Relaxed structures: P21/m Zn3Mo2O9(001) on Fm-3m AgCl(111)

2 cells of Zn3Mo2O9(001) on 8 of AgCl(111), with [100] along [10-1]; the film is strained by +0.8% and −5.0% in the plane and +2.8% along its normal. The learned potential PET-MAD placed the film on the substrate, for up to three pairs of terminations. DFT then relaxed up to 6 Å on each side of the interface, with the rest of the substrate held and the rest of the film rigid, and the same atoms of each slab alone.

The interface (56 Ag, 56 Cl, 24 Mo, 108 O and 36 Zn atoms), relaxed in r2SCAN+rVV10:
280
Lattice="7.7811 0 0 0 13.4773 0 0 0 57.6" pbc="T T F"
Cl 6.369 1.402 7.1
Cl 4.422 4.773 7.1
Cl 2.479 8.14 7.1
Cl 0.531 11.511 7.1
Ag 4.017 2.293 7.16
Ag 2.071 5.664 7.161
Ag 0.126 9.032 7.16
Ag 5.962 12.402 7.161
Cl 1.953 1.09 7.601
Cl 0.009 4.458 7.601
Cl 5.843 7.829 7.601
Cl 3.899 11.197 7.601
Ag 1.943 3.342 9.058
Ag 5.848 3.361 9.111
Ag 3.904 6.73 9.111
Ag 7.777 6.71 9.057
Ag 1.958 10.099 9.111
Ag 5.834 10.08 9.058
Ag 3.887 13.449 9.057
Ag 0.013 13.469 9.111
Cl 3.911 2.263 10.7
Cl 1.965 5.632 10.7
Cl 0.02 9.001 10.7
Cl 5.855 12.371 10.7
Cl 7.777 2.242 10.783
Cl 5.831 5.611 10.783
Cl 3.886 8.98 10.783
Cl 1.94 12.35 10.783
Ag 1.945 1.123 12.338
Ag 5.836 1.123 12.338
Ag 0 4.492 12.338
Ag 3.891 4.492 12.338
Ag 1.945 7.862 12.338
Ag 5.836 7.862 12.338
Ag 0 11.231 12.338
Ag 3.891 11.231 12.338
Cl 0 0 13.926
Cl 3.891 0 13.926
Cl 1.945 3.369 13.926
Cl 5.836 3.369 13.926
Cl 0 6.739 13.926
Cl 3.891 6.739 13.926
Cl 1.945 10.108 13.926
Cl 5.836 10.108 13.926
Ag 0 2.246 15.515
Ag 3.891 2.246 15.515
Ag 1.945 5.616 15.515
Ag 5.836 5.616 15.515
Ag 0 8.985 15.515
Ag 3.891 8.985 15.515
Ag 1.945 12.354 15.515
Ag 5.836 12.354 15.515
Cl 1.945 1.123 17.103
Cl 5.836 1.123 17.103
Cl 0 4.492 17.103
Cl 3.891 4.492 17.103
Cl 1.945 7.862 17.103
Cl 5.836 7.862 17.103
Cl 0 11.231 17.103
Cl 3.891 11.231 17.103
Ag 0 0 18.691
Ag 3.891 0 18.691
Ag 1.945 3.369 18.691
Ag 5.836 3.369 18.691
Ag 0 6.739 18.691
Ag 3.891 6.739 18.691
Ag 1.945 10.108 18.691
Ag 5.836 10.108 18.691
Cl 0 2.246 20.28
Cl 3.891 2.246 20.28
Cl 1.945 5.616 20.28
Cl 5.836 5.616 20.28
Cl 0 8.985 20.28
Cl 3.891 8.985 20.28
Cl 1.945 12.354 20.28
Cl 5.836 12.354 20.28
Ag 1.945 1.123 21.868
Ag 5.836 1.123 21.868
Ag 0 4.492 21.868
Ag 3.891 4.492 21.868
Ag 1.945 7.862 21.868
Ag 5.836 7.862 21.868
Ag 0 11.231 21.868
Ag 3.891 11.231 21.868
Cl 3.897 0.036 23.367
Cl 3.902 6.688 23.373
Cl 1.933 10.116 23.381
Cl 7.764 0.037 23.48
Cl 1.891 3.426 23.48
Cl 7.757 6.696 23.509
Cl 5.935 10.124 23.515
Cl 5.856 3.345 23.603
Ag 3.995 8.864 24.918
Ag 3.921 2.324 25.04
Ag 5.829 12.504 25.001
Ag 5.954 5.707 25.114
Ag 7.764 9.036 25.121
Ag 1.582 12.151 25.123
Ag 7.681 2.201 25.177
Ag 1.707 5.433 25.272
Cl 3.851 11.224 26.234
Cl 2.114 1.01 26.308
Cl 2.034 7.85 26.347
Cl 4.016 4.754 26.573
Cl 5.813 7.854 26.84
Cl 0.205 10.889 27.13
Cl 6.396 0.512 27.172
Cl 0.208 3.873 27.186
Ag 5.324 2.753 27.523
Ag 7.676 6.395 27.534
Ag 5.549 10.233 27.971
Ag 4.405 12.925 28.249
Zn 2.015 11.008 28.621
Zn 2.298 1.175 28.68
O 3.278 2.765 28.848
Zn 2.507 4.462 28.851
Zn 2.572 7.824 28.879
O 3.191 9.584 28.935
O 1.728 6.156 28.963
O 2.216 12.811 29.13
O 6.306 2.846 30.089
O 6.289 9.184 30.106
O 1.078 1.43 30.323
O 4.089 4.767 30.424
O 4.054 7.517 30.443
O 0.752 10.944 30.411
O 4.852 11.5 30.372
Zn 4.351 2.751 30.476
Zn 4.311 9.562 30.502
O 4.251 0.769 30.56
O 1.033 4.153 30.589
O 1.127 8.169 30.641
Zn 0.808 6.151 30.714
Zn 1.05 12.919 30.722
O 6.614 6.168 30.832
Mo 0.051 2.74 30.973
Mo 7.767 9.46 31.027
Mo 4.884 6.146 31.194
O 6.899 13.328 31.239
Mo 5.181 12.958 31.327
O 4.359 2.791 32.439
O 4.323 9.527 32.429
O 1.413 6.133 32.605
O 1.522 12.848 32.627
O 7.594 2.677 32.709
O 7.468 9.547 32.756
O 4.639 6.123 32.933
O 4.674 12.761 32.991
Mo 4.047 2.744 34.156
Mo 4.047 9.483 34.156
Mo 1.053 6.127 34.318
Mo 1.053 12.866 34.318
O 2.314 2.768 34.458
O 2.314 9.507 34.458
Zn 0.366 2.757 34.664
Zn 0.366 9.496 34.664
O 0.053 0.776 34.787
O 0.055 4.751 34.789
O 0.053 7.515 34.787
O 0.055 11.489 34.789
O 4.827 1.357 34.941
Zn 4.467 6.112 34.924
O 4.827 8.095 34.941
Zn 4.467 12.85 34.924
O 4.798 4.117 34.972
O 4.798 10.855 34.972
O 2.537 6.088 35.264
O 2.537 12.827 35.264
O 7.241 2.75 36.438
O 7.241 9.489 36.438
Zn 6.427 1.06 36.492
Zn 6.428 4.432 36.497
Zn 6.427 7.798 36.492
Zn 6.428 11.17 36.497
O 5.608 6.112 36.552
O 5.608 12.851 36.552
O 2.534 2.77 37.727
O 2.534 9.509 37.727
O 0.241 0.768 38.048
O 0.274 4.746 38.019
O 0.241 7.507 38.048
O 0.274 11.485 38.019
Zn 0.605 2.753 38.066
Zn 0.605 9.491 38.066
O 5.016 1.351 38.204
O 5.019 4.117 38.204
O 5.016 8.09 38.204
O 5.019 10.855 38.204
Zn 4.704 6.109 38.329
Zn 4.704 12.847 38.329
O 2.757 6.104 38.531
O 2.757 12.842 38.531
Mo 4.019 2.74 38.673
Mo 4.019 9.478 38.673
Mo 1.024 6.122 38.834
Mo 1.024 12.86 38.834
O 0.469 2.753 40.046
O 0.469 9.492 40.046
O 5.33 6.119 40.22
O 5.33 12.858 40.22
O 3.667 2.748 40.394
O 3.667 9.486 40.394
O 0.744 6.11 40.566
O 0.744 12.848 40.566
Mo 0.19 2.744 41.778
Mo 0.19 9.483 41.778
Mo 4.978 6.127 41.94
Mo 4.978 12.866 41.94
O 6.238 2.768 42.081
O 6.238 9.507 42.081
Zn 4.29 2.757 42.286
Zn 4.29 9.496 42.286
O 3.977 0.776 42.41
O 3.98 4.751 42.411
O 3.977 7.515 42.41
O 3.98 11.489 42.411
Zn 0.61 6.112 42.546
Zn 0.61 12.85 42.546
O 0.97 1.357 42.563
O 0.941 4.117 42.594
O 0.97 8.095 42.563
O 0.941 10.855 42.594
O 6.461 6.088 42.887
O 6.461 12.827 42.887
Zn 2.57 1.06 44.115
O 3.384 2.75 44.06
Zn 2.571 4.432 44.119
Zn 2.57 7.798 44.115
O 3.384 9.489 44.06
Zn 2.571 11.17 44.119
O 1.751 6.112 44.175
O 1.751 12.851 44.175
O 6.458 2.77 45.35
O 6.458 9.509 45.35
O 4.205 0.777 45.583
O 4.202 4.727 45.592
O 4.205 7.515 45.583
O 4.202 11.466 45.592
Zn 4.524 2.752 45.714
Zn 4.524 9.49 45.714
O 1.18 1.364 45.843
O 1.18 8.103 45.843
O 1.196 4.136 45.882
O 1.196 10.875 45.882
Zn 0.9 6.119 46.008
Zn 0.9 12.858 46.008
O 6.726 6.12 46.052
O 6.726 12.859 46.052
Mo 0.17 2.751 46.281
Mo 4.995 6.123 46.333
Mo 0.17 9.489 46.281
Mo 4.995 12.862 46.333
O 4.46 2.748 47.718
O 4.46 9.487 47.718
O 7.56 2.726 47.989
O 1.271 6.138 47.977
O 4.684 6.127 48.045
O 7.56 9.464 47.989
O 1.271 12.877 47.977
O 4.684 12.866 48.045
Mo 4.231 2.749 49.462
Mo 4.231 9.488 49.462
O 2.494 2.748 49.749
Mo 1.07 6.124 49.721
O 2.494 9.486 49.749
Mo 1.07 12.863 49.721
Zn 0.538 2.751 49.788
Zn 0.538 9.489 49.788
Zn 4.539 6.118 49.974
Zn 4.539 12.857 49.974
O 0.228 0.872 50.233
O 4.93 1.281 50.189
O 4.931 4.217 50.187
O 0.223 4.631 50.209
O 0.228 7.611 50.233
O 4.93 8.02 50.189
O 4.931 10.956 50.187
O 0.223 11.37 50.209
O 2.662 6.113 50.465
O 2.662 12.852 50.465

The strained slab of P21/m Zn3Mo2O9(001) alone (24 Mo, 108 O and 36 Zn atoms), relaxed in r2SCAN+rVV10:
168
Lattice="7.7811 0 0 0 13.4773 0 0 0 35.84" pbc="T T F"
O 3.192 2.755 7.111
O 3.192 9.493 7.111
O 1.79 6.126 7.213
O 1.79 12.864 7.213
Zn 2.507 1.068 7.301
Zn 2.508 4.443 7.298
Zn 2.507 7.807 7.301
Zn 2.508 11.182 7.298
O 6.358 2.75 8.386
O 6.358 9.489 8.386
O 4.126 0.77 8.714
Zn 4.425 2.755 8.666
O 4.143 4.742 8.684
O 4.126 7.509 8.714
Zn 4.425 9.494 8.666
O 4.143 11.481 8.684
O 1.06 1.373 8.887
O 1.055 4.14 8.88
Zn 0.805 6.126 8.945
O 1.06 8.112 8.887
O 1.055 10.879 8.88
Zn 0.805 12.864 8.945
O 6.639 6.134 9.195
O 6.639 12.873 9.195
Mo 0.048 2.756 9.34
Mo 0.048 9.494 9.34
Mo 4.908 6.122 9.491
Mo 4.908 12.86 9.491
O 4.351 2.765 10.683
O 4.351 9.503 10.683
O 1.429 6.126 10.858
O 1.429 12.865 10.858
O 7.461 2.763 11.051
O 7.461 9.501 11.051
O 4.599 6.098 11.209
O 4.599 12.837 11.209
Mo 4.06 2.744 12.411
Mo 4.06 9.482 12.411
Mo 1.067 6.126 12.572
Mo 1.067 12.865 12.572
O 2.328 2.767 12.713
O 2.328 9.506 12.713
Zn 0.38 2.757 12.918
Zn 0.38 9.495 12.918
O 0.067 0.775 13.042
O 0.069 4.75 13.043
O 0.067 7.514 13.042
O 0.069 11.489 13.043
O 4.84 1.356 13.195
O 4.812 4.116 13.227
Zn 4.48 6.111 13.179
O 4.84 8.095 13.195
O 4.812 10.854 13.227
Zn 4.48 12.85 13.179
O 2.551 6.088 13.519
O 2.551 12.826 13.519
Zn 6.441 1.059 14.747
O 7.255 2.749 14.692
Zn 6.441 7.798 14.747
O 7.255 9.488 14.692
Zn 6.441 4.431 14.752
O 5.622 6.112 14.807
Zn 6.441 11.169 14.752
O 5.622 12.85 14.807
O 2.548 2.769 15.982
O 2.548 9.508 15.982
O 0.255 0.768 16.302
Zn 0.619 2.752 16.32
O 0.288 4.746 16.274
O 0.255 7.506 16.302
Zn 0.619 9.491 16.32
O 0.288 11.484 16.274
O 5.03 1.35 16.459
O 5.032 4.116 16.459
O 5.03 8.089 16.459
O 5.032 10.855 16.459
Zn 4.718 6.108 16.584
Zn 4.718 12.846 16.584
O 2.77 6.103 16.786
O 2.77 12.841 16.786
Mo 4.033 2.739 16.928
Mo 4.033 9.478 16.928
Mo 1.038 6.121 17.088
Mo 1.038 12.86 17.088
O 0.483 2.753 18.301
O 0.483 9.491 18.301
O 5.343 6.118 18.475
O 5.343 12.857 18.475
O 3.681 2.747 18.649
O 3.681 9.486 18.649
O 0.757 6.109 18.821
O 0.757 12.848 18.821
Mo 0.203 2.744 20.033
Mo 0.203 9.482 20.033
Mo 4.991 6.126 20.195
Mo 4.991 12.865 20.195
O 6.252 2.767 20.335
O 6.252 9.506 20.335
Zn 4.304 2.757 20.541
Zn 4.304 9.495 20.541
O 3.991 0.775 20.665
O 3.993 4.75 20.666
O 3.991 7.514 20.665
O 3.993 11.489 20.666
O 0.983 1.356 20.818
O 0.955 4.116 20.849
Zn 0.623 6.111 20.801
O 0.983 8.095 20.818
O 0.955 10.854 20.849
Zn 0.623 12.85 20.801
O 6.475 6.088 21.141
O 6.475 12.826 21.141
O 3.398 2.749 22.315
O 3.398 9.488 22.315
Zn 2.584 1.059 22.37
Zn 2.584 4.431 22.374
O 1.765 6.112 22.43
Zn 2.584 7.798 22.37
Zn 2.584 11.169 22.374
O 1.765 12.85 22.43
O 6.472 2.769 23.604
O 6.472 9.508 23.604
O 4.218 0.776 23.837
O 4.216 4.727 23.847
O 4.218 7.515 23.837
O 4.216 11.465 23.847
Zn 4.537 2.751 23.968
Zn 4.537 9.489 23.968
O 1.194 1.363 24.098
O 1.21 4.136 24.137
O 1.194 8.102 24.098
O 1.21 10.874 24.137
Zn 0.914 6.119 24.263
O 6.74 6.12 24.306
Zn 0.914 12.857 24.263
O 6.74 12.858 24.306
Mo 0.184 2.75 24.535
Mo 0.184 9.489 24.535
Mo 5.009 6.122 24.587
Mo 5.009 12.861 24.587
O 4.474 2.748 25.973
O 4.474 9.486 25.973
O 7.574 2.725 26.244
O 1.285 6.137 26.232
O 7.574 9.464 26.244
O 1.285 12.876 26.232
O 4.697 6.126 26.3
O 4.697 12.865 26.3
Mo 4.245 2.748 27.717
Mo 4.245 9.487 27.717
Zn 0.552 2.75 28.043
O 2.508 2.747 28.004
Mo 1.083 6.123 27.976
Zn 0.552 9.488 28.043
O 2.508 9.486 28.004
Mo 1.083 12.862 27.976
Zn 4.553 6.117 28.229
Zn 4.553 12.856 28.229
O 4.944 1.28 28.444
O 4.945 4.216 28.442
O 4.944 8.019 28.444
O 4.945 10.955 28.442
O 0.242 0.872 28.488
O 0.236 4.63 28.464
O 0.242 7.61 28.488
O 0.236 11.369 28.464
O 2.675 6.112 28.72
O 2.675 12.851 28.72

The interface (56 Ag, 56 Cl, 24 Mo, 108 O and 36 Zn atoms), relaxed in r2SCAN+rVV10:
280
Lattice="7.7811 0 0 0 13.4773 0 0 0 57.6" pbc="T T F"
Cl 6.369 1.402 6.916
Cl 4.422 4.773 6.916
Cl 2.479 8.14 6.916
Cl 0.531 11.511 6.916
Ag 4.017 2.293 6.976
Ag 2.071 5.664 6.976
Ag 0.126 9.032 6.976
Ag 5.962 12.402 6.976
Cl 1.953 1.09 7.416
Cl 0.009 4.458 7.417
Cl 5.843 7.829 7.416
Cl 3.899 11.197 7.417
Ag 1.943 3.342 8.874
Ag 5.848 3.361 8.926
Ag 3.904 6.73 8.927
Ag 7.777 6.71 8.873
Ag 1.958 10.099 8.926
Ag 5.834 10.08 8.874
Ag 3.887 13.449 8.873
Ag 0.013 13.469 8.927
Cl 3.911 2.263 10.515
Cl 1.965 5.632 10.515
Cl 0.02 9.001 10.515
Cl 5.855 12.371 10.515
Cl 7.777 2.242 10.598
Cl 5.831 5.611 10.598
Cl 3.886 8.98 10.598
Cl 1.94 12.35 10.598
Ag 1.945 1.123 12.154
Ag 5.836 1.123 12.154
Ag 0 4.492 12.154
Ag 3.891 4.492 12.154
Ag 1.945 7.862 12.154
Ag 5.836 7.862 12.154
Ag 0 11.231 12.154
Ag 3.891 11.231 12.154
Cl 0 0 13.742
Cl 3.891 0 13.742
Cl 1.945 3.369 13.742
Cl 5.836 3.369 13.742
Cl 0 6.739 13.742
Cl 3.891 6.739 13.742
Cl 1.945 10.108 13.742
Cl 5.836 10.108 13.742
Ag 0 2.246 15.33
Ag 3.891 2.246 15.33
Ag 1.945 5.616 15.33
Ag 5.836 5.616 15.33
Ag 0 8.985 15.33
Ag 3.891 8.985 15.33
Ag 1.945 12.354 15.33
Ag 5.836 12.354 15.33
Cl 1.945 1.123 16.919
Cl 5.836 1.123 16.919
Cl 0 4.492 16.919
Cl 3.891 4.492 16.919
Cl 1.945 7.862 16.919
Cl 5.836 7.862 16.919
Cl 0 11.231 16.919
Cl 3.891 11.231 16.919
Ag 0 0 18.507
Ag 3.891 0 18.507
Ag 1.945 3.369 18.507
Ag 5.836 3.369 18.507
Ag 0 6.739 18.507
Ag 3.891 6.739 18.507
Ag 1.945 10.108 18.507
Ag 5.836 10.108 18.507
Cl 0 2.246 20.095
Cl 3.891 2.246 20.095
Cl 1.945 5.616 20.095
Cl 5.836 5.616 20.095
Cl 0 8.985 20.095
Cl 3.891 8.985 20.095
Cl 1.945 12.354 20.095
Cl 5.836 12.354 20.095
Ag 1.945 1.123 21.684
Ag 5.836 1.123 21.684
Ag 0 4.492 21.684
Ag 3.891 4.492 21.684
Ag 1.945 7.862 21.684
Ag 5.836 7.862 21.684
Ag 0 11.231 21.684
Ag 3.891 11.231 21.684
Cl 5.92 3.308 23.249
Cl 1.964 3.453 23.242
Cl 1.979 10.107 23.216
Cl 3.856 0.054 23.306
Cl 0.012 6.704 23.315
Cl 3.876 6.798 23.265
Cl 5.902 10.047 23.331
Cl 7.675 13.388 23.254
Ag 5.945 5.72 24.743
Ag 3.773 2.233 24.816
Ag 1.881 12.296 24.761
Ag 3.898 8.946 24.88
Ag 7.706 9.138 24.874
Ag 1.99 5.556 25.038
Ag 6.003 12.864 25.155
Ag 6.664 2.478 25.595
Cl 1.178 1.27 26.08
Cl 4.099 11.29 26.136
Cl 4.207 4.537 26.17
Cl 1.695 7.972 26.288
Cl 0.048 4.558 26.85
Cl 0.114 11.503 26.787
Ag 7.212 7.125 26.955
Cl 5.081 1.083 27.136
Cl 4.818 7.675 27.155
Ag 6.174 9.8 27.229
Ag 2.502 2.973 27.317
Ag 2.697 13.152 27.357
O 2.515 4.578 29.047
O 2.525 11.507 29.074
O 0.206 6.607 29.273
O 0.179 9.482 29.31
O 4.957 9.879 29.339
O 0.265 2.699 29.38
Zn 0.545 4.657 29.353
Zn 0.567 11.402 29.359
O 0.213 13.327 29.365
O 5.028 3.178 29.451
O 2.755 1.229 29.596
Zn 4.779 1.234 29.625
O 5.058 12.742 29.635
O 4.989 6.035 29.66
Zn 4.598 7.952 29.679
O 2.652 8.064 29.871
Mo 4.075 11.316 29.933
Mo 4.062 4.566 29.951
Mo 1.021 1.258 30.061
Mo 0.907 8.044 30.074
O 0.503 4.677 31.337
O 0.557 11.36 31.354
O 5.375 1.322 31.514
O 5.341 8.115 31.517
O 3.75 11.165 31.641
O 3.691 4.455 31.659
O 0.867 1.244 31.806
O 0.593 8.007 31.793
Mo 0.208 4.626 33.057
Mo 0.222 11.342 33.067
Mo 4.999 1.235 33.223
Mo 4.995 7.986 33.228
O 6.252 4.607 33.336
O 6.261 11.319 33.319
Zn 4.307 4.593 33.544
O 3.983 6.578 33.595
Zn 4.322 11.327 33.554
O 3.988 13.305 33.596
O 3.996 2.6 33.735
Zn 0.644 1.245 33.799
O 0.992 3.227 33.815
O 0.988 6.009 33.845
Zn 0.632 7.982 33.809
O 3.992 9.346 33.756
O 1.01 9.953 33.837
O 0.975 12.736 33.859
O 6.491 1.22 34.155
O 6.491 7.958 34.155
O 3.413 4.62 35.328
O 3.413 11.359 35.328
O 1.78 1.244 35.443
Zn 2.599 2.93 35.383
Zn 2.6 6.302 35.387
O 1.78 7.983 35.443
Zn 2.599 9.668 35.383
Zn 2.6 13.04 35.387
O 6.487 4.64 36.618
O 6.487 11.379 36.618
O 4.194 2.639 36.938
O 4.227 6.617 36.91
O 4.194 9.377 36.938
O 4.227 13.355 36.91
Zn 4.558 4.623 36.956
Zn 4.558 11.361 36.956
O 1.188 3.221 37.094
O 1.191 5.987 37.095
O 1.188 9.96 37.094
O 1.191 12.726 37.095
Zn 0.876 1.24 37.22
Zn 0.876 7.979 37.22
O 6.71 1.235 37.422
O 6.71 7.974 37.422
Mo 0.191 4.61 37.563
Mo 0.191 11.348 37.563
Mo 4.977 1.253 37.724
Mo 4.977 7.992 37.724
O 4.422 4.624 38.937
O 4.422 11.362 38.937
O 1.502 1.25 39.111
O 1.502 7.989 39.111
O 7.62 4.618 39.284
O 7.62 11.357 39.284
O 4.697 1.241 39.457
O 4.697 7.98 39.457
Mo 4.143 4.614 40.669
Mo 4.143 11.353 40.669
Mo 1.15 1.258 40.831
Mo 1.15 7.997 40.831
O 2.41 4.638 40.971
O 2.41 11.377 40.971
Zn 0.462 4.628 41.177
Zn 0.462 11.366 41.177
O 0.149 2.646 41.3
O 0.151 6.621 41.302
O 0.149 9.385 41.3
O 0.151 13.359 41.302
Zn 4.563 1.243 41.437
Zn 4.563 7.982 41.437
O 4.923 3.227 41.454
O 4.894 5.987 41.485
O 4.923 9.966 41.454
O 4.894 12.725 41.485
O 2.633 1.22 41.777
O 2.633 7.958 41.777
Zn 6.523 2.93 43.006
O 7.337 4.62 42.951
Zn 6.524 6.302 43.01
Zn 6.523 9.668 43.006
O 7.337 11.359 42.951
Zn 6.524 13.04 43.01
O 5.704 1.244 43.065
O 5.704 7.983 43.065
O 2.63 4.64 44.24
O 2.63 11.379 44.24
O 0.37 6.617 44.532
O 0.37 13.355 44.532
O 0.337 2.639 44.561
Zn 0.701 4.623 44.579
O 0.337 9.377 44.561
Zn 0.701 11.361 44.579
O 5.112 3.221 44.717
O 5.115 5.987 44.718
O 5.112 9.96 44.717
O 5.115 12.726 44.718
Zn 4.8 1.24 44.842
Zn 4.8 7.979 44.842
O 2.853 1.235 45.044
O 2.853 7.974 45.044
Mo 4.115 4.61 45.186
Mo 4.115 11.348 45.186
Mo 1.12 1.253 45.347
Mo 1.12 7.992 45.347
O 0.566 4.637 46.549
O 0.566 11.376 46.549
O 5.513 1.235 46.699
O 5.513 7.974 46.699
O 3.748 4.608 46.897
O 3.748 11.347 46.897
O 0.847 1.231 47.074
O 0.847 7.97 47.074
Mo 0.272 4.615 48.271
Mo 0.272 11.354 48.271
Mo 5.135 1.244 48.408
Mo 5.135 7.982 48.408
O 6.324 4.602 48.572
O 6.324 11.34 48.572
Zn 4.38 4.613 48.808
Zn 4.38 11.352 48.808
O 4.128 2.628 48.86
O 4.131 6.597 48.865
O 4.128 9.367 48.86
O 4.131 13.336 48.865
Zn 0.753 1.242 49.091
O 1.046 3.228 49.05
O 1.032 5.993 49.081
Zn 0.753 7.981 49.091
O 1.046 9.967 49.05
O 1.032 12.732 49.081
O 6.604 1.245 49.365
O 6.604 7.984 49.365
Zn 2.684 2.926 50.476
O 3.388 4.612 50.536
Zn 2.682 6.297 50.48
Zn 2.684 9.665 50.476
O 3.388 11.35 50.536
Zn 2.682 13.036 50.48
O 1.992 1.244 50.643
O 1.992 7.983 50.643

The strained slab of P21/m Zn3Mo2O9(001) alone (24 Mo, 108 O and 36 Zn atoms), relaxed in r2SCAN+rVV10:
168
Lattice="7.7811 0 0 0 13.4773 0 0 0 35.84" pbc="T T F"
O 2.525 4.612 7.112
O 2.526 11.35 7.109
O 4.96 3.118 7.346
O 4.96 9.857 7.347
O 0.26 2.711 7.4
O 4.962 6.099 7.366
O 0.261 6.513 7.395
O 0.26 9.45 7.4
O 4.962 12.838 7.366
O 0.261 13.251 7.395
Zn 0.646 4.612 7.597
Zn 0.648 11.351 7.596
Zn 4.645 1.241 7.787
Zn 4.646 7.98 7.787
O 2.692 1.242 7.881
Mo 4.116 4.606 7.858
O 2.692 7.982 7.88
Mo 4.115 11.344 7.857
Mo 0.95 1.241 8.135
Mo 0.95 7.981 8.134
O 0.496 4.614 9.528
O 0.506 11.353 9.529
O 5.397 1.256 9.592
O 3.917 4.592 9.603
O 5.397 7.994 9.592
O 3.913 11.331 9.601
O 0.688 1.237 9.873
O 0.688 7.977 9.873
Mo 0.188 4.608 11.243
Mo 0.189 11.346 11.241
Mo 5.01 1.237 11.302
Mo 5.01 7.976 11.302
O 6.239 4.603 11.53
O 6.239 11.342 11.521
Zn 4.283 4.607 11.575
Zn 4.283 11.346 11.574
O 3.995 2.623 11.74
O 3.981 6.591 11.704
O 3.995 9.362 11.739
O 3.981 13.329 11.704
Zn 0.654 1.237 11.872
Zn 0.654 7.976 11.872
O 0.99 3.213 11.981
O 0.987 5.999 11.988
O 0.988 9.951 11.982
O 0.985 12.738 11.99
O 6.503 1.216 12.233
O 6.503 7.955 12.233
O 3.426 4.617 13.406
O 3.426 11.355 13.406
O 1.793 1.24 13.521
Zn 2.612 2.926 13.461
Zn 2.612 6.298 13.465
O 1.793 7.979 13.521
Zn 2.612 9.665 13.461
Zn 2.612 13.037 13.465
O 6.5 4.637 14.695
O 6.5 11.375 14.695
O 4.207 2.635 15.016
Zn 4.571 4.619 15.034
O 4.24 6.613 14.988
O 4.207 9.374 15.016
Zn 4.571 11.358 15.034
O 4.24 13.352 14.988
O 1.201 3.218 15.172
O 1.204 5.984 15.173
O 1.201 9.956 15.172
O 1.204 12.722 15.173
Zn 0.889 1.236 15.297
Zn 0.889 7.975 15.297
O 6.723 1.232 15.499
O 6.723 7.97 15.499
Mo 0.204 4.606 15.641
Mo 0.204 11.345 15.641
Mo 4.99 1.25 15.802
Mo 4.99 7.988 15.802
O 4.435 4.62 17.014
O 4.435 11.359 17.014
O 1.514 1.247 17.189
O 1.514 7.986 17.189
O 7.633 4.614 17.362
O 7.633 11.353 17.362
O 4.71 1.238 17.535
O 4.71 7.976 17.535
Mo 4.155 4.611 18.747
Mo 4.155 11.35 18.747
Mo 1.162 1.255 18.909
Mo 1.162 7.994 18.909
O 2.423 4.635 19.049
O 2.423 11.374 19.049
Zn 0.475 4.624 19.255
Zn 0.475 11.363 19.255
O 0.162 2.643 19.378
O 0.164 6.617 19.38
O 0.162 9.381 19.378
O 0.164 13.356 19.38
Zn 4.575 1.24 19.515
O 4.936 3.224 19.531
Zn 4.575 7.978 19.515
O 4.936 9.962 19.531
O 4.907 5.983 19.563
O 4.907 12.722 19.563
O 2.646 1.216 19.855
O 2.646 7.955 19.855
O 7.35 4.617 21.029
O 7.35 11.355 21.029
O 5.717 1.24 21.143
Zn 6.536 2.926 21.083
Zn 6.537 6.298 21.088
O 5.717 7.979 21.143
Zn 6.536 9.665 21.083
Zn 6.537 13.037 21.088
O 2.643 4.637 22.318
O 2.643 11.375 22.318
O 0.35 2.635 22.639
O 0.383 6.613 22.61
O 0.35 9.374 22.639
O 0.383 13.352 22.61
Zn 0.714 4.619 22.657
Zn 0.714 11.358 22.657
O 5.125 3.218 22.795
O 5.128 5.984 22.795
O 5.125 9.956 22.795
O 5.128 12.722 22.795
Zn 4.813 1.236 22.92
Zn 4.813 7.975 22.92
O 2.865 1.232 23.122
O 2.865 7.97 23.122
Mo 4.128 4.606 23.264
Mo 4.128 11.345 23.264
Mo 1.133 1.25 23.424
Mo 1.133 7.988 23.424
O 0.579 4.634 24.627
O 0.579 11.372 24.627
O 5.526 1.232 24.777
O 5.526 7.971 24.777
O 3.761 4.605 24.975
O 3.761 11.343 24.975
O 0.86 1.228 25.151
O 0.86 7.966 25.151
Mo 0.285 4.612 26.349
Mo 0.285 11.351 26.349
Mo 5.148 1.24 26.486
Mo 5.148 7.979 26.486
O 6.337 4.598 26.65
O 6.337 11.337 26.65
O 4.141 2.625 26.937
Zn 4.392 4.61 26.886
O 4.144 6.594 26.943
O 4.141 9.364 26.937
Zn 4.392 11.348 26.886
O 4.144 13.332 26.943
O 1.059 3.224 27.128
O 1.059 9.963 27.128
Zn 0.766 1.239 27.169
O 1.045 5.989 27.159
Zn 0.766 7.978 27.169
O 1.045 12.728 27.159
O 6.617 1.242 27.443
O 6.617 7.98 27.443
Zn 2.697 2.922 28.554
O 3.401 4.608 28.614
Zn 2.695 6.294 28.557
Zn 2.697 9.661 28.554
O 3.401 11.347 28.614
Zn 2.695 13.032 28.557
O 2.005 1.241 28.72
O 2.005 7.979 28.72
